Relaxed point defects in Ba6Mg21Al2 (I4/mmm)

Each is one defect in a periodic cell, named by the atoms that it adds and removes. Nearby atoms may have rearranged, and its site needn't be the most stable one. Unless it was free, the lattice is the bulk crystal's, which may come from another functional.

One interstitial H atom (Al4Ba12HMg42, net moment 0.9 μB), relaxed in r2SCAN with the lattice free:
59
Lattice="-10.6586 0 0 0 10.6586 0 0 0 -14.8871" pbc="T T T"
Mg -5.324 2.601 -13.175
Mg -8.054 5.332 -13.175
Mg -2.593 5.332 -13.175
Mg -5.324 8.062 -13.175
Mg -6.856 0.003 -12.284
Mg -3.792 0.003 -12.284
Mg -10.653 3.8 -12.284
Mg -10.653 6.864 -12.284
Ba -10.653 0.003 -11.661
Mg -7.991 2.665 -11.182
Mg -2.657 2.665 -11.182
Mg -7.991 7.999 -11.182
Mg -2.657 7.999 -11.182
Ba -5.324 5.332 -10.785
Mg -5.324 1.541 -10.057
Mg -9.115 5.332 -10.057
Mg -1.533 5.332 -10.057
Mg -5.324 9.123 -10.057
Mg -7.947 0.003 -9.206
Mg -2.701 0.003 -9.206
Mg -10.653 2.709 -9.206
Mg -10.653 7.955 -9.206
Mg -10.653 0.003 -7.449
Al -5.324 0.003 -7.449
Ba -7.51 3.146 -7.449
Ba -3.138 3.146 -7.449
Al -10.653 5.332 -7.449
Ba -7.51 7.518 -7.449
Ba -3.138 7.518 -7.449
Mg -7.947 0.003 -5.692
Mg -2.701 0.003 -5.692
Mg -10.653 2.709 -5.692
Mg -10.653 7.955 -5.692
Mg -5.324 1.541 -4.841
Mg -9.115 5.332 -4.841
Mg -1.533 5.332 -4.841
Mg -5.324 9.123 -4.841
Ba -5.324 5.332 -4.113
Mg -7.991 2.665 -3.715
Mg -2.657 2.665 -3.715
Mg -7.991 7.999 -3.715
Mg -2.657 7.999 -3.715
Ba -10.653 0.003 -3.237
Mg -6.856 0.003 -2.613
Mg -3.792 0.003 -2.613
Mg -10.653 3.8 -2.613
Mg -10.653 6.864 -2.613
Mg -5.324 2.601 -1.723
Mg -8.054 5.332 -1.723
Mg -2.593 5.332 -1.723
Mg -5.324 8.062 -1.723
H -10.653 0.003 -0.005
Al -5.324 0.003 -0.005
Ba -8.538 2.118 -0.005
Ba -2.11 2.118 -0.005
Al -10.653 5.332 -0.005
Mg -5.324 5.332 -0.005
Ba -8.538 8.546 -0.005
Ba -2.11 8.546 -0.005
